Relaxed surfaces of Sc5Ru (C2/m)

Miller indices refer to the conventional cell with roughly a = 11.2 Å, b = 3.3 Å, c = 7.7 Å, beta = 111.8°. A slab's termination, or an adsorbate's site, needn't be the most stable one. Unless it was free, the lattice is the bulk crystal's, which may come from another functional.

A (100) slab (2 Ru and 10 Sc atoms), relaxed in r2SCAN+rVV10:
12
Lattice="3.3039 0 0 0 7.6952 0 0 0 23.5082" pbc="T T F"
Sc 1.652 1.833 7.585
Sc 1.652 6.298 7.673
Ru 0 0.181 9.035
Sc 0 4.055 9.336
Sc 1.652 1.759 10.577
Sc 1.652 6.387 10.84
Sc 0 3.846 12.668
Sc 0 0.781 12.93
Sc 1.652 6.176 14.172
Ru 1.652 2.356 14.475
Sc 0 3.937 15.836
Sc 0 0.706 15.923

A (11-2) slab (10 Ru and 50 Sc atoms), relaxed in r2SCAN+rVV10:
60
Lattice="10.143 0 0 -4.885 10.3774 0 0 0 25.4381" pbc="T T F"
Sc 5.178 1.423 7.34
Sc -2.336 6.612 7.34
Sc 7.855 3.252 7.511
Sc 0.341 8.441 7.511
Sc 8.102 0.037 7.715
Sc 0.588 5.226 7.715
Sc 0.681 1.853 8.026
Sc 3.54 4.024 7.998
Sc 3.31 7.042 8.026
Sc -3.974 9.213 7.998
Ru 6.235 5.004 8.363
Ru -1.279 10.193 8.363
Sc 3.046 1.622 10.017
Sc 5.675 6.811 10.017
Sc -1.691 5.185 10.053
Sc 0.938 10.374 10.053
Ru 0.841 0.109 10.222
Sc 5.674 3.384 10.165
Ru 3.47 5.298 10.222
Sc -1.84 8.573 10.165
Sc 8.659 1.76 10.388
Sc 1.165 3.908 10.437
Sc 1.146 6.949 10.388
Sc 3.794 9.096 10.437
Sc 0.895 1.54 12.48
Sc 3.524 6.729 12.48
Sc 3.469 3.64 12.56
Sc -4.045 8.829 12.56
Sc 3.686 0.116 12.719
Ru 8.757 0.116 12.719
Ru 1.243 5.305 12.719
Sc 6.315 5.305 12.719
Sc 6.532 1.781 12.878
Sc -0.982 6.969 12.878
Sc -1.038 3.881 12.959
Sc 1.591 9.069 12.959
Sc 8.836 1.513 15.001
Sc 1.341 3.66 15.05
Sc 1.322 6.702 15.001
Sc 3.97 8.849 15.05
Ru 6.531 0.123 15.216
Ru -0.983 5.312 15.216
Sc 4.327 2.037 15.273
Sc -3.187 7.225 15.273
Sc 1.549 0.235 15.385
Sc 6.954 3.799 15.421
Sc 4.178 5.424 15.385
Sc -0.56 8.988 15.421
Ru 3.765 0.416 17.075
Ru 6.394 5.605 17.075
Sc 6.46 1.396 17.44
Sc -0.824 3.567 17.412
Sc -1.054 6.585 17.44
Sc 1.805 8.756 17.412
Sc 9.413 0.195 17.724
Sc 1.899 5.384 17.724
Sc 2.146 2.168 17.927
Sc 4.775 7.357 17.927
Sc 4.823 3.997 18.098
Sc -2.691 9.186 18.098

A (310) slab (10 Ru and 50 Sc atoms), relaxed in r2SCAN+rVV10:
60
Lattice="7.6952 0 0 -3.6018 14.3494 0 0 0 24.9057" pbc="T T F"
Sc -0.211 4.679 7.351
Sc 1.836 11.854 7.351
Sc 7.378 0.38 7.762
Sc 4.28 4.961 7.794
Sc 1.729 7.555 7.762
Sc -1.368 12.136 7.794
Sc 4.375 0.515 7.873
Sc 2.109 2.687 7.898
Sc -1.274 7.69 7.873
Sc 4.155 9.862 7.898
Ru 5.815 2.841 8.02
Ru 0.166 10.016 8.02
Sc -0.179 2.493 9.931
Sc 1.868 9.668 9.931
Sc 2.079 0.304 9.959
Ru 5.889 0.323 10.041
Sc 1.809 5.137 10.026
Ru 0.241 7.498 10.041
Sc 4.126 7.479 9.959
Sc 3.856 12.312 10.026
Sc 4.314 2.702 10.152
Sc -1.301 5.308 10.19
Sc -1.335 9.877 10.152
Sc 0.746 12.483 10.19
Sc 7.484 0.187 12.181
Sc 1.836 7.362 12.181
Sc 4.359 0.361 12.436
Sc -1.289 7.536 12.436
Sc 1.781 2.906 12.47
Ru 0.246 5.221 12.453
Sc 4.093 5.221 12.453
Sc 3.828 10.08 12.47
Sc -1.555 12.396 12.453
Ru 2.292 12.396 12.453
Sc 6.351 3.08 12.724
Sc 0.703 10.254 12.724
Sc 1.792 5.134 14.716
Sc 3.839 12.309 14.716
Sc 1.826 0.565 14.754
Sc 3.873 7.74 14.754
Ru 0.251 2.944 14.864
Sc 4.061 2.963 14.947
Sc -1.317 5.305 14.88
Sc -1.587 10.137 14.947
Ru 2.297 10.119 14.864
Sc 0.729 12.48 14.88
Sc 6.319 0.774 14.974
Sc 0.67 7.949 14.974
Ru 0.325 0.426 16.885
Ru 2.372 7.6 16.885
Sc 4.031 0.58 17.008
Sc 1.765 2.752 17.032
Sc -1.617 7.755 17.008
Sc 3.812 9.926 17.032
Sc 6.457 2.887 17.144
Sc 3.907 5.481 17.112
Sc 0.809 10.062 17.144
Sc -1.742 12.655 17.112
Sc 0.702 5.763 17.555
Sc 2.749 12.937 17.555

A (001) slab (4 Ru and 20 Sc atoms), relaxed in r2SCAN+rVV10:
24
Lattice="3.3039 0 0 0 11.1544 0 0 0 29.2166" pbc="T T F"
Sc 1.652 5.704 7.645
Sc 0 3.324 9.026
Sc 1.652 8.669 9.043
Sc 1.652 0.455 9.932
Sc 0 6.114 10.139
Ru 0 9.758 10.962
Ru 1.652 4.156 11.055
Sc 0 2.223 11.934
Sc 1.652 7.863 12.018
Sc 1.652 10.769 13.046
Sc 0 5.151 13.114
Sc 1.652 2.731 14.599
Sc 0 8.353 14.616
Sc 1.652 5.932 16.104
Sc 0 0.315 16.171
Sc 0 3.221 17.199
Sc 1.652 8.86 17.282
Ru 0 6.927 18.162
Ru 1.652 1.326 18.254
Sc 1.652 4.97 19.079
Sc 0 10.629 19.284
Sc 0 2.414 20.173
Sc 1.652 7.76 20.191
Sc 0 5.381 21.572

A (101) slab (6 Ru and 30 Sc atoms, net moment 0.1 μB), relaxed in r2SCAN+rVV10 with the first 12 atoms held:
36
Lattice="3.3039 0 0 0 15.7046 0 0 0 28.0696" pbc="T T F"
Sc 0 7.813 12.534
Sc 1.652 10.715 12.743
Sc 1.652 4.964 12.764
Ru 0 12.816 12.764
Sc 1.652 14.918 12.785
Sc 0 2.115 12.993
Sc 1.652 12.777 15.076
Ru 1.652 2.076 15.306
Sc 0 4.177 15.327
Sc 0 9.928 15.306
Sc 0 15.679 15.285
Sc 1.652 7.079 15.535
Sc 1.652 0.774 7.21
Sc 1.652 10.628 7.527
Sc 1.652 4.265 7.577
Sc 0 13.457 7.699
Sc 0 7.804 8.018
Ru 0 2.301 8.479
Sc 0 15.703 10.015
Sc 0 5.64 10.102
Ru 1.652 7.826 10.241
Sc 0 9.976 10.167
Sc 1.652 2.856 10.405
Sc 1.652 12.865 10.45
Sc 0 2.03 17.621
Sc 0 12.04 17.667
Ru 0 7.072 17.83
Sc 1.652 4.921 17.9
Sc 1.652 9.253 17.97
Sc 1.652 14.893 18.055
Ru 1.652 12.58 19.592
Sc 1.652 7.092 20.054
Sc 1.652 1.434 20.374
Sc 0 4.264 20.539
Sc 0 10.625 20.509
Sc 0 14.116 20.859

A (10-1) slab (4 Ru and 20 Sc atoms), relaxed in r2SCAN+rVV10:
24
Lattice="3.3039 0 0 0 10.9835 0 0 0 29.6791" pbc="T T F"
Sc 0 6.439 7.659
Sc 0 3.406 8.539
Ru 1.652 5.486 9.365
Sc 0 10.859 9.412
Sc 0 7.681 10.38
Sc 1.652 2.031 11.005
Sc 0 4.664 11.371
Sc 1.652 10.118 12.112
Ru 0 1.284 12.995
Sc 1.652 6.784 13.044
Sc 1.652 3.38 13.899
Sc 0 8.831 14.747
Sc 1.652 0.446 14.933
Sc 0 5.898 15.78
Sc 0 2.494 16.635
Ru 1.652 7.993 16.685
Sc 0 10.143 17.568
Sc 1.652 4.615 18.308
Sc 0 7.247 18.675
Sc 1.652 1.597 19.299
Ru 0 3.791 20.313
Sc 1.652 9.402 20.268
Sc 1.652 5.872 21.14
Sc 1.652 2.839 22.02

A (20-1) slab (4 Ru and 20 Sc atoms), relaxed in r2SCAN+rVV10 with the first 6 atoms held:
24
Lattice="3.3039 0 0 0 15.3391 0 0 0 25.3109" pbc="T T F"
Sc 0 1.033 12.144
Sc 1.652 8.703 12.144
Sc 1.652 3.665 12.655
Sc 0 11.335 12.655
Sc 0 6.297 13.167
Sc 1.652 13.967 13.167
Sc 1.652 13.16 7.714
Sc 0 0.511 7.946
Sc 1.652 8.37 8.06
Sc 0 3.044 9.837
Sc 1.652 10.807 9.861
Ru 1.652 0.809 9.987
Ru 0 8.448 9.992
Sc 1.652 6.167 10.32
Sc 0 13.845 10.277
Sc 1.652 1.155 15.034
Sc 0 8.834 14.99
Ru 1.652 6.552 15.319
Ru 0 14.19 15.324
Sc 0 4.193 15.45
Sc 1.652 11.956 15.474
Sc 0 6.632 17.251
Sc 1.652 14.489 17.365
Sc 0 1.839 17.597

A (113) slab (12 Ru and 60 Sc atoms, net moment 0.1 μB), relaxed in r2SCAN+rVV10:
72
Lattice="11.6334 0 0 0.1073 12.5478 0 0 0 25.7433" pbc="T T F"
Sc 3.733 4.523 7.847
Sc 9.556 4.711 7.83
Ru 4.539 1.481 8.264
Sc 0.959 6.961 8.378
Sc 6.806 7.055 8.368
Sc 10.763 10.019 8.425
Sc 5.017 10.141 8.353
Sc 2.704 0.023 8.637
Sc 8.571 0.13 8.61
Sc 6.673 2.906 8.623
Sc 0.882 2.807 8.675
Ru 11.243 4.906 9.504
Ru 5.385 4.976 9.514
Sc 4.067 7.315 9.616
Sc 9.893 7.273 9.681
Sc 5.712 0.069 10.095
Sc 1.96 9.793 10.122
Sc 7.805 9.854 10.091
Sc 11.463 0.016 10.207
Sc 9.705 2.726 10.29
Sc 3.871 2.678 10.366
Sc 2.004 5.249 10.643
Sc 7.793 5.279 10.6
Ru 0.588 7.556 11.017
Ru 6.38 7.603 10.985
Sc 4.996 9.889 11.418
Sc 10.831 9.844 11.473
Sc 0.867 2.602 11.881
Sc 6.784 2.642 11.914
Sc 8.668 12.402 11.874
Sc 2.824 12.35 11.95
Sc 4.97 5.421 12.113
Sc 10.758 5.396 12.141
Sc 2.835 7.872 12.434
Sc 8.638 7.895 12.394
Ru 7.268 10.192 12.85
Ru 1.469 10.16 12.892
Sc 5.903 12.481 13.305
Sc 11.733 12.456 13.349
Sc 3.659 2.382 13.635
Sc 9.505 2.408 13.604
Sc 1.847 5.161 13.831
Sc 5.913 8.002 13.792
Sc 7.761 5.202 13.868
Sc 0.07 7.95 13.868
Sc 3.741 10.463 14.324
Sc 9.54 10.507 14.27
Ru 8.041 0.247 14.727
Ru 2.249 0.199 14.759
Sc 0.837 2.524 15.146
Sc 6.625 2.555 15.103
Sc 4.759 5.126 15.386
Sc 10.559 5.078 15.455
Sc 8.803 7.787 15.535
Sc 2.919 7.734 15.644
Sc 6.779 10.559 15.619
Sc 0.932 10.497 15.65
Sc 4.562 0.486 16.129
Sc 10.37 0.53 16.062
Ru 3.244 2.825 16.234
Ru 9.022 2.897 16.241
Sc 1.961 4.9 17.122
Sc 7.75 4.995 17.071
Sc 0.065 7.675 17.133
Sc 5.926 7.783 17.105
Sc 9.608 10.331 17.318
Sc 1.823 0.744 17.376
Sc 7.672 0.841 17.367
Sc 3.713 10.201 17.392
Ru 4.087 6.338 17.485
Sc 10.711 3.091 17.914
Sc 4.897 3.28 17.898

A (510) slab (12 Ru and 60 Sc atoms), relaxed in r2SCAN+rVV10:
72
Lattice="7.6952 0 0 -3.6018 19.5079 0 0 0 26.5829" pbc="T T F"
Sc 1.767 3.764 7.644
Sc 6.396 3.516 7.791
Sc 1.827 7.51 8.261
Ru 0.089 5.631 8.474
Sc 4.238 5.672 8.452
Sc -1.349 7.823 8.86
Sc 1.81 0.628 9.234
Sc 3.768 10.187 9.348
Sc 6.336 0.608 9.361
Sc 0.776 10.32 9.505
Ru 0.225 2.732 9.744
Sc 3.822 14.407 9.815
Sc 4.088 2.879 9.902
Sc -1.49 12.41 10.001
Ru 2.182 12.523 10.12
Sc 1.84 4.933 10.329
Sc 0.636 14.673 10.359
Sc 6.374 5.019 10.603
Sc -1.877 17.1 10.884
Sc 2.718 17.256 11.049
Sc 3.864 7.425 11.094
Sc 0.787 7.564 11.252
Ru -3.392 19.431 11.349
Sc -1.533 9.671 11.521
Ru 2.327 9.677 11.638
Sc 0.448 19.505 11.566
Sc 1.773 2.113 11.862
Sc 3.919 11.789 11.901
Sc 6.375 2.199 12.115
Sc 0.713 11.929 12.191
Sc -1.831 14.345 12.596
Sc 3.862 4.612 12.845
Sc 2.749 14.473 12.76
Sc 0.754 4.759 13.142
Ru 4.299 16.632 13.133
Sc 0.439 16.602 13.161
Ru 2.334 6.881 13.449
Sc 6.194 6.912 13.422
Sc -1.815 18.754 13.441
Sc 2.771 18.901 13.738
Sc 3.884 9.041 13.824
Sc 0.769 9.168 13.988
Sc -1.774 11.584 14.392
Sc 3.86 1.806 14.468
Sc 0.766 1.893 14.722
Sc 2.714 11.724 14.684
Ru 4.307 13.835 14.945
Sc 6.185 4.008 15.017
Sc 0.472 13.842 15.062
Ru 2.33 4.082 15.234
Sc -1.849 15.95 15.331
Sc 3.916 6.258 15.534
Sc 2.77 16.088 15.489
Sc 0.815 6.414 15.698
Sc 0.26 18.494 15.98
Sc 5.998 8.839 16.225
Sc -2.902 18.58 16.253
Ru 4.453 10.989 16.463
Sc 0.427 11.104 16.583
Sc 6.146 1.127 16.681
Ru 2.314 1.273 16.838
Sc 2.812 9.107 16.77
Sc -1.838 13.193 17.078
Sc 3.899 3.397 17.222
Sc 2.866 13.326 17.235
Sc 0.73 3.378 17.349
Sc 0.288 15.69 17.722
Sc 2.395 17.841 18.131
Ru -1.15 17.883 18.108
Sc -2.89 16.005 18.323
Sc 3.838 0.49 18.792
Sc 0.773 0.241 18.939

A (11-1) slab (8 Ru and 40 Sc atoms), relaxed in r2SCAN+rVV10:
48
Lattice="8.3745 0 0 -3.3097 10.473 0 0 0 26.9314" pbc="T T F"
Ru 6.172 5.079 7.968
Sc 4.179 3.567 8.07
Sc -1.645 8.635 8.194
Sc 4.149 6.544 8.661
Sc 1.392 1.332 8.756
Sc 1.249 4.884 8.87
Sc 3.865 10.046 8.909
Sc 6.907 3.015 9.418
Sc 1.184 8.181 9.578
Sc 4.334 0.835 9.726
Sc -1.395 6.157 10.008
Ru -1.032 9.781 10.4
Ru 4.812 4.595 10.505
Sc 2.717 3.087 11.041
Sc 5.203 8.362 11.124
Sc 2.692 6.125 11.537
Sc 0.092 0.933 11.596
Sc 0.014 4.256 11.947
Sc 2.473 9.717 11.945
Sc 5.514 2.607 12.327
Sc -0.305 7.899 12.426
Sc 2.971 0.525 12.702
Sc 5.579 5.7 12.814
Ru 3.456 4.197 13.438
Ru -2.38 9.451 13.493
Sc 3.872 7.948 14.118
Sc 1.416 2.651 14.229
Sc 1.383 5.751 14.506
Sc 7.248 0.569 14.604
Sc 6.979 3.931 14.986
Sc 1.065 9.392 14.986
Sc 4.295 2.242 15.335
Sc -1.616 7.524 15.393
Sc 4.249 5.287 15.807
Sc 1.671 0.088 15.889
Ru 4.641 9.054 16.426
Ru 2.11 3.868 16.532
Sc 2.476 7.492 16.928
Sc 0.054 2.341 17.206
Sc -0.106 5.468 17.353
Sc 5.857 0.161 17.515
Sc 5.588 3.602 18.022
Sc -0.172 8.765 18.06
Sc 2.996 1.843 18.174
Sc 5.306 7.105 18.271
Sc 2.721 5.011 18.738
Sc -3.098 10.083 18.862
Ru 3.29 8.574 18.968

A (31-2) slab (10 Ru and 50 Sc atoms, net moment 0.4 μB), relaxed in r2SCAN+rVV10:
60
Lattice="10.143 0 0 -0.5802 11.455 0 0 0 26.6418" pbc="T T F"
Sc 7.788 10.444 7.649
Sc 5.389 0.645 7.909
Sc 6.198 7.224 8.339
Sc 1.517 1.029 8.399
Sc 8.609 2.305 8.66
Sc 3.291 8.444 8.846
Sc 5.631 3.93 8.967
Ru 8.142 8.523 9.147
Sc 0.332 9.538 9.243
Ru 3.956 2.048 9.33
Sc 1.407 3.867 9.599
Sc 8.334 5.771 10.037
Sc 5.896 9.739 10.038
Sc 2.881 11.222 10.392
Sc 9.161 0.037 10.622
Sc 3.876 5.877 10.623
Sc 6.299 1.516 10.847
Ru 1.297 1.451 10.964
Sc 1.069 7.159 10.993
Ru 6.115 7.18 11.061
Sc 3.553 2.918 11.612
Sc 9.202 2.943 11.745
Sc 8.389 8.534 11.663
Sc 3.747 8.564 12.02
Sc 6.203 4.728 12.301
Sc 0.709 10.344 12.509
Sc 1.595 4.8 12.857
Sc 6.426 10.527 13.02
Sc 4.162 0.418 13.321
Ru 9.234 0.418 13.321
Ru 3.872 6.145 13.321
Sc 8.944 6.145 13.321
Sc 1.318 1.763 13.622
Sc 6.15 7.49 13.785
Sc 7.035 1.946 14.133
Sc 1.541 7.563 14.341
Sc 3.998 3.726 14.622
Sc 8.685 9.347 14.896
Sc 9.498 3.757 14.979
Sc 4.191 9.373 15.03
Ru 1.629 5.111 15.58
Sc 6.675 5.132 15.649
Ru 6.448 10.84 15.678
Sc 1.446 10.775 15.794
Sc 9.307 0.799 16.02
Sc 3.869 6.413 16.019
Sc 4.863 1.069 16.249
Sc 1.848 2.552 16.604
Sc 9.554 6.52 16.605
Sc 6.338 8.423 17.043
Ru 3.789 10.243 17.311
Sc 7.413 2.752 17.399
Ru 9.746 3.767 17.495
Sc 2.114 8.36 17.675
Sc 4.454 3.847 17.796
Sc 9.278 9.985 17.982
Sc 6.227 11.262 18.243
Sc 1.546 5.066 18.303
Sc 2.936 0.191 18.733
Sc -0.044 1.846 18.993

A (311) slab (10 Ru and 50 Sc atoms), relaxed in r2SCAN+rVV10:
60
Lattice="8.3745 0 0 -0.149 14.9211 0 0 0 25.4559" pbc="T T F"
Sc 6.244 6.659 7.879
Sc 6.271 14.037 7.97
Ru 6.889 4.199 8.132
Sc 8.274 2.166 8.236
Sc 8.029 9.798 8.324
Sc 0.88 5.202 8.456
Sc 1.073 12.713 8.687
Sc 4.048 4.004 8.845
Sc 3.978 11.408 8.91
Sc 2.931 0.666 9.029
Sc 2.698 8.141 8.981
Ru 4.716 6.304 9.781
Ru 4.748 13.811 9.78
Sc 5.707 1.517 10.024
Sc 5.482 8.872 10.031
Sc 6.784 11.999 10.292
Sc 6.896 4.569 10.492
Sc 8.217 7.52 10.497
Sc 8.192 14.883 10.529
Sc 1.534 2.841 11.01
Sc 1.4 10.361 10.994
Sc 2.516 6.009 11.126
Sc 2.572 13.51 11.22
Ru 3.583 1.115 11.682
Ru 3.39 8.539 11.659
Sc 4.326 3.642 12.119
Sc 4.211 11.079 12.078
Sc 5.436 6.821 12.338
Sc 5.443 14.236 12.371
Sc 6.967 9.697 12.635
Sc 7.104 2.126 12.828
Sc 0.26 5.001 13.125
Sc 0.104 12.508 13.092
Sc 1.372 8.181 13.345
Sc 1.486 0.743 13.385
Ru 2.306 3.284 13.803
Ru 2.115 10.708 13.78
Sc 2.976 13.234 14.242
Sc 3.181 5.814 14.337
Sc 4.297 1.462 14.469
Sc 4.163 8.982 14.453
Sc 5.73 11.86 14.934
Sc 5.854 4.303 14.966
Sc 7.175 7.254 14.97
Sc 7.139 14.745 15.17
Sc 0.215 2.95 15.432
Sc -0.008 10.307 15.438
Ru 0.98 5.519 15.682
Ru 0.801 12.933 15.682
Sc 2.767 11.157 16.434
Sc 2.998 3.682 16.481
Sc 1.719 0.416 16.553
Sc 1.648 7.818 16.619
Sc 4.475 14.031 16.774
Sc 4.817 6.619 17.007
Sc 6.042 2.023 17.138
Sc 5.8 9.656 17.227
Ru 7.183 7.62 17.33
Sc 7.652 12.708 17.492
Sc 7.827 5.161 17.584

A (20-3) slab (10 Ru and 50 Sc atoms), relaxed in r2SCAN+rVV10:
60
Lattice="3.3039 0 0 0 31.2835 0 0 0 27.6618" pbc="T T F"
Sc 1.652 21.981 8.146
Sc 0 6.44 8.261
Ru 1.652 26.299 8.5
Sc 1.652 18.946 8.688
Sc 0 3.406 8.847
Sc 0 0.193 8.941
Sc 1.652 15.457 8.873
Sc 0 28.13 8.952
Sc 1.652 8.979 9.076
Sc 0 24.47 9.13
Sc 1.652 12.316 9.247
Ru 0 20.826 9.858
Ru 1.652 5.302 9.988
Sc 0 17.217 10.853
Sc 1.652 1.722 11.037
Sc 1.652 26.33 11.124
Sc 1.652 22.701 11.234
Sc 0 7.213 11.261
Sc 0 10.522 11.258
Sc 0 14.209 11.283
Sc 1.652 29.95 11.264
Sc 1.652 19.651 11.687
Sc 0 4.144 11.854
Ru 0 0.445 12.743
Ru 1.652 16.036 12.652
Sc 1.652 12.257 13.307
Sc 0 27.925 13.301
Sc 0 24.789 13.561
Sc 1.652 9.185 13.756
Sc 0 21.254 13.778
Sc 1.652 5.825 13.899
Sc 0 17.893 13.923
Sc 1.652 2.29 14.117
Sc 0 14.821 14.373
Sc 1.652 30.438 14.375
Ru 1.652 26.634 14.934
Ru 0 11.042 15.027
Sc 1.652 22.934 15.823
Sc 0 7.426 15.992
Sc 0 4.377 16.444
Sc 1.652 12.869 16.397
Sc 1.652 16.554 16.423
Sc 1.652 19.866 16.415
Sc 0 28.412 16.412
Sc 0 0.748 16.553
Sc 0 25.357 16.64
Sc 1.652 9.86 16.826
Ru 0 21.775 17.688
Ru 1.652 6.252 17.821
Sc 0 14.761 18.434
Sc 1.652 2.61 18.547
Sc 0 18.095 18.606
Sc 1.652 26.886 18.737
Sc 1.652 30.232 18.726
Sc 0 11.62 18.806
Sc 1.652 23.671 18.83
Sc 0 8.131 18.991
Ru 0 0.78 19.177
Sc 1.652 20.637 19.415
Sc 0 5.097 19.533

A (510) slab (12 Ru and 60 Sc atoms), relaxed in r2SCAN+rVV10:
72
Lattice="7.6952 0 0 -3.6018 19.5079 0 0 0 24.8255" pbc="T T F"
Sc -0.304 2.242 7.601
Sc 1.743 11.996 7.601
Sc 4.333 2.04 7.736
Sc -1.316 11.794 7.736
Sc -0.277 6.049 8.101
Sc 1.769 15.803 8.101
Ru 5.712 4.186 8.349
Ru 0.064 13.94 8.349
Sc 2.158 4.222 8.361
Sc 4.205 13.976 8.361
Sc 4.276 6.408 8.748
Sc -1.373 16.162 8.748
Sc 1.732 8.792 9.196
Sc 3.778 18.546 9.196
Sc -1.336 8.934 9.399
Sc 0.71 18.688 9.399
Ru 5.891 1.335 9.705
Ru 0.242 11.089 9.705
Sc 2.02 1.425 9.808
Sc 4.067 11.179 9.808
Sc -0.236 3.532 10.237
Sc 1.811 13.286 10.237
Sc 4.3 3.618 10.487
Sc -1.348 13.372 10.487
Sc 1.796 6.051 10.969
Sc 3.843 15.805 10.969
Sc 6.404 6.189 11.12
Sc 0.756 15.943 11.12
Ru 0.242 8.333 11.504
Sc 4.065 8.296 11.543
Sc -1.583 18.05 11.543
Ru 2.289 18.087 11.504
Sc 7.468 0.691 11.775
Sc 1.82 10.445 11.775
Sc 4.34 0.828 12.09
Sc -1.308 10.582 12.09
Sc 1.8 3.254 12.735
Sc 3.846 13.008 12.735
Sc 6.367 3.391 13.051
Sc 0.719 13.145 13.051
Ru 0.249 5.503 13.322
Sc 4.122 5.54 13.283
Sc -1.527 15.294 13.283
Ru 2.296 15.257 13.322
Sc 1.782 7.647 13.705
Sc 3.829 17.401 13.705
Sc -1.304 7.785 13.856
Sc 0.742 17.539 13.856
Sc 1.84 0.464 14.339
Sc 3.887 10.218 14.339
Sc 6.376 0.55 14.589
Sc 0.727 10.304 14.589
Sc 4.12 2.657 15.018
Sc -1.528 12.411 15.018
Ru 0.249 2.747 15.12
Ru 2.296 12.501 15.12
Sc 1.828 4.902 15.427
Sc 3.875 14.656 15.427
Sc 6.455 5.044 15.63
Sc 0.807 14.798 15.63
Sc 3.911 7.428 16.077
Sc -1.738 17.182 16.077
Sc -1.667 9.614 16.464
Ru 2.475 9.65 16.477
Ru -3.174 19.404 16.477
Sc 0.38 19.368 16.464
Sc 0.769 7.787 16.725
Sc 2.816 17.541 16.725
Sc 1.808 2.042 17.09
Sc 3.854 11.796 17.09
Sc 6.444 1.84 17.225
Sc 0.795 11.594 17.225

A (11-1) slab (8 Ru and 40 Sc atoms), relaxed in r2SCAN+rVV10 with the first 20 atoms held:
48
Lattice="8.3745 0 0 -3.3097 10.473 0 0 0 26.229" pbc="T T F"
Sc 1.453 1.366 10.883
Sc 3.985 6.602 10.883
Sc 1.229 4.825 11.259
Sc 3.761 10.061 11.259
Sc 6.847 3.047 11.636
Sc 1.005 8.283 11.636
Sc 4.32 0.895 12.061
Sc -1.522 6.132 12.061
Ru 4.764 4.619 12.763
Ru -1.078 9.855 12.763
Sc 2.676 3.105 13.466
Sc 5.209 8.342 13.466
Sc 0.149 0.954 13.891
Sc 2.682 6.19 13.891
Sc -0.075 4.413 14.267
Sc 2.458 9.649 14.267
Sc 5.544 2.635 14.644
Sc -0.298 7.872 14.644
Sc 3.017 0.484 15.069
Sc 5.549 5.72 15.069
Sc 5.467 4.032 7.48
Sc -0.375 9.268 7.48
Sc 2.692 1.893 8.059
Sc 5.224 7.13 8.059
Sc 0.108 0.039 8.259
Sc 2.64 5.276 8.259
Sc -0.122 3.362 8.866
Sc 2.41 8.599 8.866
Sc 5.625 1.297 9.035
Sc -0.217 6.533 9.035
Ru 6.1 5.049 9.705
Ru 0.258 10.285 9.705
Sc 4.027 3.532 10.409
Sc -1.815 8.768 10.409
Ru 3.439 4.271 15.733
Ru -2.404 9.508 15.733
Sc 1.294 2.664 16.312
Sc 3.827 7.901 16.312
Sc 7.118 0.521 16.819
Sc 1.276 5.757 16.819
Sc 6.972 3.946 17.301
Sc 1.13 9.183 17.301
Sc 4.12 2.367 17.583
Sc -1.722 7.604 17.583
Sc 1.531 0.169 18.148
Sc 4.064 5.405 18.148
Ru 2.135 3.828 18.311
Ru 4.668 9.065 18.311

A (001) slab (4 Ru and 20 Sc atoms), relaxed in r2SCAN+rVV10 with the first 10 atoms held:
24
Lattice="3.3039 0 0 0 11.1544 0 0 0 27.7139" pbc="T T F"
Ru 1.652 4.165 11.029
Ru 0 9.742 11.029
Sc 0 2.285 11.968
Sc 1.652 7.863 11.968
Sc 0 5.184 13.106
Sc 1.652 10.762 13.106
Sc 1.652 2.753 14.608
Sc 0 8.33 14.608
Sc 0 0.322 16.111
Sc 1.652 5.899 16.111
Sc 0 0.115 7.557
Sc 1.652 5.693 7.557
Sc 0 3.184 9
Sc 1.652 8.762 9
Sc 1.652 0.493 10.074
Sc 0 6.07 10.074
Sc 0 3.256 17.2
Sc 1.652 8.833 17.2
Ru 1.652 1.324 18.205
Ru 0 6.901 18.205
Sc 1.652 4.968 19.146
Sc 0 10.545 19.146
Sc 0 2.287 20.1
Sc 1.652 7.864 20.1

A (11-3) slab (12 Ru and 60 Sc atoms), relaxed in r2SCAN+rVV10:
72
Lattice="11.6334 0 0 -5.5226 11.2676 0 0 0 26.9753" pbc="T T F"
Sc 5.04 2.544 7.662
Sc 2.211 0.351 8.196
Sc 7.856 1.367 8.341
Sc 3.99 8 8.31
Sc -2.091 8.079 8.368
Sc -0.126 10.686 8.44
Sc 5.398 10.89 8.46
Sc 0.849 6.424 8.816
Sc 6.705 6.464 8.896
Ru -4.256 9.104 8.859
Ru 1.804 8.668 9.269
Sc -2.016 4.83 9.361
Sc 3.854 4.898 9.513
Sc 1.033 3.119 10.001
Sc 6.663 3.433 10.216
Sc 4.029 1.83 10.424
Ru 0.587 0.444 10.522
Ru 6.327 0.504 10.523
Sc 9.923 1.88 10.473
Sc 3.099 10.466 10.457
Sc -2.707 10.243 10.738
Sc 5.897 8.987 10.94
Sc 0.083 8.917 11.043
Sc -2.936 7.221 11.302
Sc 2.929 7.328 11.305
Sc -0.04 5.6 11.941
Sc 5.729 5.728 12.086
Sc 2.997 4.323 12.402
Sc 8.856 4.325 12.414
Sc 7.624 1.567 12.538
Ru -0.43 2.917 12.484
Ru 5.275 2.931 12.547
Sc 1.859 1.482 12.625
Sc 10.659 0.177 12.939
Sc 4.873 0.222 13.023
Sc 2.165 9.881 13.39
Sc -3.852 9.687 13.587
Sc -1.038 8.079 13.956
Sc 4.809 8.124 14.039
Ru -1.44 5.37 14.432
Sc 7.844 6.733 14.44
Sc 1.977 6.82 14.353
Ru 4.266 5.384 14.494
Sc 0.839 3.978 14.576
Sc 6.612 3.975 14.564
Sc 9.74 2.574 14.892
Sc 3.876 2.701 15.038
Sc 0.906 0.972 15.674
Sc 6.771 1.08 15.676
Sc -1.771 10.651 15.936
Sc 4.048 10.582 16.038
Sc 1.019 9.326 16.24
Sc 5.546 6.421 16.505
Ru -2.492 7.797 16.456
Ru 3.249 7.857 16.456
Sc 6.847 9.104 16.52
Sc -0.194 6.471 16.555
Sc 8.805 4.868 16.762
Sc 2.802 5.182 16.977
Sc -0.019 3.404 17.465
Sc 5.851 3.472 17.617
Ru -3.492 10.9 17.71
Sc 8.763 1.837 18.082
Ru 2.569 10.466 18.119
Sc 2.986 1.877 18.162
Sc 4.548 8.679 18.518
Sc -1.56 8.883 18.539
Sc 5.926 0.223 18.61
Sc 7.613 6.936 18.637
Sc 11.479 0.301 18.668
Sc 1.624 7.951 18.782
Sc -1.204 5.757 19.316
